Tetragonal LaNiCuSi2 from first principles

The starting structure is a guess, made by putting other elements into another crystal's structure, and relaxing or resizing it with learned potentials.

How was it computed?
The geometry is from r2SCAN (our DFT code, 500 eV cutoff) under symmetry constraints. Single-point runs followed with the hybrid HSE06 (our DFT code). Values from PBEsol (our DFT code) and the machine-learned potential PET-OMat-S follow a separate relaxation.

Computing times, on virtual CPUs of a shared AMD EPYC server
Method | k-points | One run
r2SCAN (our DFT code) | 8×8×4 | 89 s on 1 CPU
r2SCAN (VASP) | 8×8×4 | not given
PBEsol (our DFT code) | 8×8×4 | 49 s on 1 CPU
r2SCAN+rVV10 (our DFT code) | 8×8×4 | 46 s on 1 CPU
HSE06 (our DFT code) | 8×8×4 | 1.7 min on 6 CPUs
PET-OMat-S | n/a | under 1 s on 1 CPU
PBEsol+DMFT (w2dynamics) | 8×8×4 | not given
One run is the wall time to compute the 10-atom cell from scratch, at fixed geometry with those k-points, plus any analysis of its bands, orbitals and charges, which differs between methods. DMFT's k-points and times are for primitive cells, which can have fewer atoms, and one run covers its bands and all the iterations of its loop.

The properties listed below are for a state with no moment on Ni. HSE06 tends to make a metal's bands too wide and its moments too large, so a GGA is often nearer to measurement. The density of states is a broadened average over interpolated bands, and can be 20% or more from the value at the Fermi level itself.

Where are the atoms?
The crystal is tetragonal (P4/nmm). Its primitive cell in fractional coordinates:
a, b, c = 4.114, 4.114, 9.756 Å; α, β, γ = 90°, 90°, 90°
Si 0 0 0.5
Si 0.5 0.5 0.5
Si 0.5 0 0.8637
Si 0 0.5 0.1363
Ni 0.5 0 0.6166
Ni 0 0.5 0.3834
Cu 0 0 0
Cu 0.5 0.5 0
La 0.5 0 0.2532
La 0 0.5 0.7468

What does the calculation predict?
Property | r2SCAN | HSE06 | PBEsol | PET-OMat-S
Formation energy (eV/atom) | −0.702 | n/a | −0.744 | −0.694
Volume per atom (Å³) | 16.51 | n/a | 16.09 | 16.61
Bulk modulus (GPa) | n/a | n/a | 129 | 113
Density of states at E_F (states/eV per atom) | 0.37 | 0.30 | 0.39 | n/a
Shear modulus (GPa) | n/a | n/a | 75 | 64
Debye temperature from elasticity (K) | n/a | n/a | 443 | 412
Highest phonon at Γ (cm⁻¹) | n/a | n/a | 334 | 315

It has no band gap in r2SCAN. It has none in HSE06 either. Dynamical mean-field theory (PBEsol+DMFT in w2dynamics; U = 8.5 eV and J = 0.93 eV on Ni d; no 4f states) describes the paramagnet at 600 K. Such results depend on U and J. The paramagnet is a Fermi liquid. It has a mass enhancement of 1.1 and no large unscreened d moment.

What is known of its stability?
At 0 K, PBEsol finds no imaginary vibration at the zone centre.